Relaxed surfaces of Li10Zn8N9 (P31m)

Miller indices refer to the conventional cell with roughly a = 5.9 Å, c = 8.4 Å. A slab's termination, or an adsorbate's site, needn't be the most stable one. Unless it was free, the lattice is the bulk crystal's, which may come from another functional.

A (0001) slab (20 Li, 18 N and 16 Zn atoms), relaxed in r2SCAN with the first 23 atoms held:
54
Lattice="5.9364 0 0 -2.9682 5.1411 0 0 0 29.5409" pbc="T T F"
Zn 3.922 0 11.326
Zn 1.007 1.744 11.326
Zn -1.961 3.397 11.326
Li 1.892 0 12.751
Li -0.946 1.638 12.751
Li 2.022 3.503 12.751
N 3.915 0 13.381
N 1.011 1.75 13.381
N -1.958 3.391 13.381
Li 0 0 14.11
Zn 2.968 1.714 14.054
Zn 0 3.427 14.054
Li 4.009 0 15.431
Li 0.964 1.669 15.431
Li -2.005 3.472 15.431
N 0 0 16.228
N 2.968 1.714 16.185
N 0 3.427 16.185
Zn 1.966 0 16.875
Zn -0.983 1.703 16.875
Zn 1.985 3.438 16.875
Li 2.968 1.714 18.283
Li 0 3.427 18.283
Li 3.952 0 6.984
Li 0.992 1.718 6.984
Li -1.976 3.423 6.984
N 0 0 7.808
N 2.968 1.714 7.811
N 0 3.427 7.811
Zn 1.971 0 8.451
Zn -0.986 1.707 8.451
Zn 1.983 3.434 8.451
Li 0 0 9.91
Li 2.968 1.714 9.872
Li 0 3.427 9.872
N 1.968 0 10.603
N -0.984 1.705 10.603
N 1.984 3.437 10.603
Li 0 0 18.334
N 1.965 0 19.009
N -0.982 1.701 19.009
N 1.986 3.44 19.009
Zn 3.896 0 19.723
Zn 1.02 1.767 19.723
Zn -1.948 3.374 19.723
Li 1.787 0 21.168
Li -0.893 1.547 21.168
Li 2.075 3.594 21.168
N 3.915 0 21.829
N 1.011 1.751 21.829
N -1.957 3.39 21.829
Zn 2.968 1.714 22.272
Zn 0 3.427 22.272
Li 0 0 22.69
